Relaxed structures: Fm-3m NbN(100) on Fm-3m K2Te(111)

15 cells of NbN(100) on 5 of K2Te(111), with [01-2] along [1-21]; the film is strained by +1.1% and −2.7% in the plane and +0.5% along its normal. The learned potential PET-MAD placed the film on the substrate, for up to three pairs of terminations. DFT then relaxed up to 6 Å on each side of the interface, with the rest of the substrate held and the rest of the film rigid, and the same atoms of each slab alone.

The interface (40 K, 90 N, 90 Nb and 20 Te atoms), relaxed in r2SCAN+rVV10:
240
Lattice="0 9.9585 0 -14.3739 -4.9793 0 0 0 43.2" pbc="T T F"
K -8.625 -1.657 6.542
K -11.5 3.322 6.542
K -5.751 3.322 6.542
K -0.001 3.322 6.542
K -2.876 8.302 6.542
Te -11.499 0.001 7.648
Te -5.75 0.001 7.648
Te 0 0.001 7.648
Te -8.624 4.98 7.648
Te -2.875 4.98 7.648
K -11.491 -3.311 8.861
K -14.366 1.669 8.861
K -8.616 1.669 8.861
K -2.867 1.669 8.861
K -5.741 6.648 8.861
K -11.499 0 11.195
K -5.75 0 11.195
K 0 0 11.195
K -8.624 4.979 11.195
K -2.875 4.979 11.195
Te -11.499 -3.32 12.369
Te -8.624 1.66 12.369
Te -2.875 1.66 12.369
Te -5.75 6.639 12.369
Te 0 6.639 12.369
K -8.624 -1.66 13.542
K -11.499 3.319 13.542
K -5.75 3.32 13.542
K 0 3.32 13.542
K -2.875 8.299 13.542
K -11.499 -3.32 15.889
K -8.624 1.66 15.889
K -2.875 1.66 15.889
K -5.75 6.639 15.889
K 0 6.639 15.889
Te -8.624 -1.66 17.063
Te -11.499 3.319 17.063
Te -5.75 3.32 17.063
Te 0 3.32 17.063
Te -2.875 8.299 17.063
K -11.499 0 18.237
K -5.75 0 18.237
K 0 0 18.237
K -8.624 4.979 18.237
K -2.875 4.979 18.237
K -8.607 -1.643 20.603
K -11.501 3.333 20.57
K -5.747 3.319 20.578
K -0.005 3.33 20.592
K -2.874 8.319 20.581
Te -14.352 4.978 21.726
Te -8.608 4.995 21.727
Te -2.864 4.999 21.699
Te -11.543 -0.003 21.816
Te -5.741 0.044 21.8
K -11.474 -3.3 22.544
K -8.688 1.675 22.518
K -2.879 1.68 22.543
K -5.716 6.573 22.534
K -14.354 1.745 22.569
N -7.282 -0.226 25.248
N -10.086 0.843 25.225
N -6.293 2.789 25.222
N -9.155 3.715 25.242
N -12.006 4.838 25.207
N -11.051 -2.227 25.259
N -13.904 -1.187 25.25
N -4.365 -1.191 25.263
N -0.555 0.847 25.338
N -12.988 1.829 25.25
N -3.385 1.765 25.292
N -5.341 5.765 25.267
N -8.191 6.787 25.261
N -1.441 7.727 25.267
N -2.459 4.807 25.387
Nb -11.974 -0.157 25.501
Nb -5.392 0.76 25.511
Nb -7.305 4.756 25.544
Nb -12.993 -3.154 25.599
Nb -6.289 -2.179 25.614
Nb -9.173 -1.179 25.577
Nb -2.422 -0.28 25.601
Nb -8.179 1.759 25.632
Nb -11.079 2.85 25.569
Nb -1.453 2.858 25.63
Nb -4.37 3.745 25.585
Nb -13.922 3.884 25.569
Nb -10.047 5.698 25.578
Nb -0.498 5.726 25.627
Nb -3.415 6.794 25.589
Nb -11.045 -2.122 27.514
Nb -7.214 -0.035 27.543
Nb -10.159 0.73 27.547
Nb -12.905 1.659 27.513
Nb -3.482 1.888 27.516
Nb -6.21 2.698 27.548
Nb -9.144 3.94 27.542
Nb -5.349 5.915 27.53
Nb -1.586 7.806 27.549
Nb -4.285 -1.33 27.569
Nb -14.087 -1.216 27.569
Nb -0.446 0.603 27.588
Nb -2.365 4.602 27.624
Nb -12.121 4.737 27.553
Nb -8.17 6.702 27.569
N -12.989 -3.162 27.676
N -6.329 -2.075 27.706
N -9.082 -1.209 27.678
N -12.097 -0.302 27.693
N -2.482 -0.12 27.701
N -5.231 0.701 27.674
N -8.269 1.895 27.703
N -1.481 2.564 27.737
N -11.038 2.787 27.658
N -13.945 3.572 27.715
N -4.403 3.891 27.702
N -7.152 4.731 27.672
N -10.198 5.84 27.694
N -0.551 5.826 27.704
N -3.349 6.611 27.709
N -10.981 -2.109 29.779
N -4.352 -1.253 29.826
N -14.036 -1.243 29.815
N -7.238 0.013 29.776
N -10.136 0.694 29.813
N -0.429 0.659 29.846
N -12.863 1.695 29.798
N -3.508 1.918 29.783
N -6.295 2.736 29.813
N -9.13 3.974 29.779
N -12.084 4.677 29.813
N -5.378 5.958 29.776
N -8.219 6.697 29.828
N -1.599 7.816 29.803
Nb -12.883 -3.192 29.942
Nb -1.532 2.581 29.949
Nb -10.902 2.764 29.947
N -2.398 4.68 29.859
Nb -0.523 5.861 29.942
Nb -3.404 6.669 29.945
Nb -6.415 -2.017 29.966
Nb -8.97 -1.193 29.956
Nb -12.096 -0.324 29.97
Nb -2.508 -0.048 29.951
Nb -5.263 0.766 29.955
Nb -8.345 1.942 29.961
Nb -13.979 3.532 29.958
Nb -4.479 3.959 29.964
Nb -7.12 4.772 29.954
Nb -10.252 5.854 29.957
N -12.984 -3.261 32.075
Nb -11.068 -2.265 32.075
Nb -13.942 -1.269 32.075
N -9.151 -1.269 32.075
Nb -4.36 -1.269 32.075
N -12.026 -0.273 32.075
Nb -7.235 -0.273 32.075
N -2.443 -0.273 32.075
Nb -10.109 0.723 32.075
N -5.318 0.723 32.075
Nb -0.527 0.723 32.075
Nb -12.984 1.718 32.075
N -8.193 1.718 32.075
Nb -3.401 1.718 32.075
N -11.068 2.714 32.075
Nb -6.276 2.714 32.075
N -1.485 2.714 32.075
N -13.942 3.71 32.075
Nb -9.151 3.71 32.075
N -4.36 3.71 32.075
Nb -12.026 4.706 32.075
N -7.235 4.706 32.075
Nb -2.443 4.706 32.075
N -10.109 5.702 32.075
Nb -5.318 5.702 32.075
N -0.527 5.702 32.075
Nb -8.193 6.698 32.075
N -3.401 6.698 32.075
N -6.276 7.694 32.075
Nb -1.485 7.693 32.075
N -11.066 -2.26 34.243
N -13.94 -1.264 34.243
N -4.358 -1.264 34.243
N -7.232 -0.269 34.243
N -10.107 0.727 34.243
N -0.525 0.727 34.243
N -12.982 1.723 34.243
N -3.399 1.723 34.243
N -6.274 2.719 34.243
N -9.149 3.715 34.243
N -12.024 4.711 34.243
N -2.441 4.711 34.243
N -5.316 5.707 34.243
N -8.191 6.703 34.243
N -1.483 7.698 34.243
Nb -12.982 -3.255 34.444
Nb -9.149 -1.263 34.444
Nb -12.024 -0.268 34.444
Nb -2.441 -0.268 34.444
Nb -5.316 0.728 34.444
Nb -8.191 1.724 34.444
Nb -11.065 2.72 34.444
Nb -1.483 2.72 34.444
Nb -13.94 3.716 34.444
Nb -4.358 3.716 34.444
Nb -7.232 4.712 34.444
Nb -10.107 5.708 34.444
Nb -0.524 5.708 34.444
Nb -3.399 6.704 34.444
Nb -6.274 7.699 34.444
Nb -11.063 -2.266 36.369
Nb -13.938 -1.27 36.369
Nb -4.355 -1.27 36.369
Nb -7.23 -0.274 36.369
Nb -10.105 0.721 36.369
Nb -0.522 0.721 36.369
Nb -12.98 1.717 36.369
Nb -3.397 1.717 36.369
Nb -6.272 2.713 36.369
Nb -9.147 3.709 36.369
Nb -12.021 4.705 36.369
Nb -2.439 4.705 36.369
Nb -5.314 5.701 36.369
Nb -8.188 6.697 36.369
Nb -1.481 7.692 36.369
N -12.979 -3.261 36.65
N -9.146 -1.27 36.65
N -12.021 -0.274 36.65
N -2.438 -0.274 36.65
N -5.313 0.722 36.65
N -8.188 1.718 36.65
N -11.063 2.714 36.65
N -1.48 2.714 36.65
N -13.938 3.71 36.65
N -4.355 3.71 36.65
N -7.23 4.705 36.65
N -10.105 5.701 36.65
N -0.522 5.701 36.65
N -3.397 6.697 36.65
N -6.271 7.693 36.65

The strained slab of Fm-3m NbN(100) alone (90 N and 90 Nb atoms), relaxed in r2SCAN+rVV10:
180
Lattice="0 9.9585 0 -14.3739 -4.9793 0 0 0 25.6" pbc="T T F"
N -11.102 -2.228 7.089
N -4.439 -1.253 7.089
N -14.016 -1.206 7.126
N -7.303 -0.22 7.05
N -0.584 0.741 7.121
N -10.17 0.779 7.113
N -13.027 1.744 7.112
N -3.488 1.777 7.085
N -6.344 2.736 7.076
N -9.201 3.752 7.062
N -2.515 4.72 7.113
N -12.092 4.768 7.118
N -5.399 5.756 7.064
N -8.255 6.734 7.09
N -1.568 7.758 7.109
Nb -13.037 -3.177 7.447
Nb -6.366 -2.202 7.421
Nb -9.205 -1.203 7.441
Nb -12.065 -0.25 7.439
Nb -2.558 -0.216 7.429
Nb -5.394 0.733 7.428
Nb -8.253 1.772 7.423
Nb -1.544 2.717 7.439
Nb -11.121 2.799 7.449
Nb -13.99 3.728 7.441
Nb -4.468 3.763 7.421
Nb -7.295 4.729 7.426
Nb -10.151 5.735 7.428
Nb -0.613 5.781 7.441
Nb -3.476 6.7 7.434
Nb -11.267 -2.219 9.402
Nb -13.922 -1.399 9.422
Nb -4.424 -1.067 9.387
Nb -7.337 -0.283 9.406
Nb -10.092 0.616 9.406
Nb -0.668 0.848 9.387
Nb -3.406 1.657 9.406
Nb -13.154 1.805 9.397
Nb -6.333 2.887 9.379
Nb -9.316 3.728 9.404
Nb -12.009 4.559 9.418
Nb -2.543 4.878 9.392
Nb -5.356 5.671 9.401
Nb -8.21 6.737 9.374
Nb -1.473 7.596 9.414
N -2.434 -0.343 9.54
N -12.12 -0.172 9.537
N -5.454 0.868 9.532
N -8.236 1.771 9.512
N -1.591 2.857 9.547
N -4.348 3.689 9.526
N -14.045 3.831 9.548
N -7.365 4.768 9.546
N -0.54 5.58 9.548
N -10.19 5.781 9.516
N -3.518 6.857 9.539
N -6.277 7.716 9.519
N -13.031 -3.428 9.554
N -9.253 -1.363 9.564
N -11.128 2.546 9.562
N -4.42 -1.022 11.621
N -0.677 0.913 11.627
N -13.158 1.842 11.641
N -6.308 2.915 11.619
N -2.544 4.94 11.625
N -8.15 6.75 11.626
N -11.237 -2.239 11.652
N -13.98 -1.308 11.672
N -7.336 -0.343 11.66
N -10.063 0.635 11.663
N -3.489 1.7 11.662
N -9.286 3.665 11.656
N -12.014 4.626 11.673
N -5.405 5.655 11.661
N -1.551 7.686 11.667
Nb -13.08 -3.385 11.793
Nb -9.268 -1.431 11.814
Nb -2.432 -0.244 11.803
Nb -12.122 -0.119 11.789
Nb -5.532 0.894 11.8
Nb -8.118 1.726 11.794
Nb -11.172 2.517 11.802
Nb -1.671 2.931 11.81
Nb -4.291 3.746 11.804
Nb -14.087 3.915 11.804
Nb -7.423 4.762 11.811
Nb -0.568 5.678 11.793
Nb -10.115 5.765 11.787
Nb -3.605 6.904 11.805
Nb -6.159 7.721 11.803
N -13.048 -3.306 13.92
Nb -11.132 -2.31 13.92
Nb -14.007 -1.314 13.92
N -9.215 -1.314 13.92
Nb -4.424 -1.314 13.92
N -12.09 -0.318 13.92
Nb -7.299 -0.318 13.92
N -2.507 -0.318 13.92
Nb -10.173 0.678 13.92
N -5.382 0.678 13.92
Nb -0.591 0.678 13.92
Nb -13.048 1.673 13.92
N -8.257 1.673 13.92
Nb -3.466 1.673 13.92
N -11.132 2.669 13.92
Nb -6.34 2.669 13.92
N -1.549 2.669 13.92
N -14.007 3.665 13.92
Nb -9.215 3.665 13.92
N -4.424 3.665 13.92
Nb -12.09 4.661 13.92
N -7.299 4.661 13.92
Nb -2.507 4.661 13.92
N -10.173 5.657 13.92
Nb -5.382 5.657 13.92
N -0.591 5.657 13.92
Nb -8.257 6.653 13.92
N -3.466 6.653 13.92
N -6.34 7.649 13.92
Nb -1.549 7.649 13.92
N -11.13 -2.305 16.088
N -14.004 -1.309 16.088
N -4.422 -1.309 16.088
N -7.297 -0.313 16.088
N -10.171 0.682 16.088
N -0.589 0.682 16.088
N -13.046 1.678 16.088
N -3.463 1.678 16.088
N -6.338 2.674 16.088
N -9.213 3.67 16.088
N -12.088 4.666 16.088
N -2.505 4.666 16.088
N -5.38 5.662 16.088
N -8.255 6.657 16.088
N -1.547 7.653 16.088
Nb -13.046 -3.3 16.288
Nb -9.213 -1.308 16.288
Nb -12.088 -0.312 16.288
Nb -2.505 -0.313 16.288
Nb -5.38 0.683 16.288
Nb -8.255 1.679 16.288
Nb -11.129 2.675 16.288
Nb -1.547 2.675 16.288
Nb -14.004 3.671 16.288
Nb -4.422 3.671 16.288
Nb -7.297 4.667 16.288
Nb -10.171 5.663 16.288
Nb -0.589 5.663 16.288
Nb -3.463 6.659 16.288
Nb -6.338 7.654 16.288
Nb -11.127 -2.311 18.213
Nb -14.002 -1.315 18.213
Nb -4.42 -1.315 18.213
Nb -7.294 -0.32 18.213
Nb -10.169 0.676 18.213
Nb -0.587 0.676 18.213
Nb -13.044 1.672 18.213
Nb -3.461 1.672 18.213
Nb -6.336 2.668 18.213
Nb -9.211 3.664 18.213
Nb -12.086 4.66 18.213
Nb -2.503 4.66 18.213
Nb -5.378 5.656 18.213
Nb -8.253 6.651 18.213
Nb -1.545 7.647 18.213
N -13.043 -3.306 18.494
N -9.21 -1.315 18.494
N -12.085 -0.319 18.494
N -2.503 -0.319 18.494
N -5.377 0.677 18.494
N -8.252 1.673 18.494
N -11.127 2.669 18.494
N -1.544 2.669 18.494
N -14.002 3.665 18.494
N -4.419 3.665 18.494
N -7.294 4.66 18.494
N -10.169 5.656 18.494
N -0.586 5.656 18.494
N -3.461 6.652 18.494
N -6.336 7.648 18.494
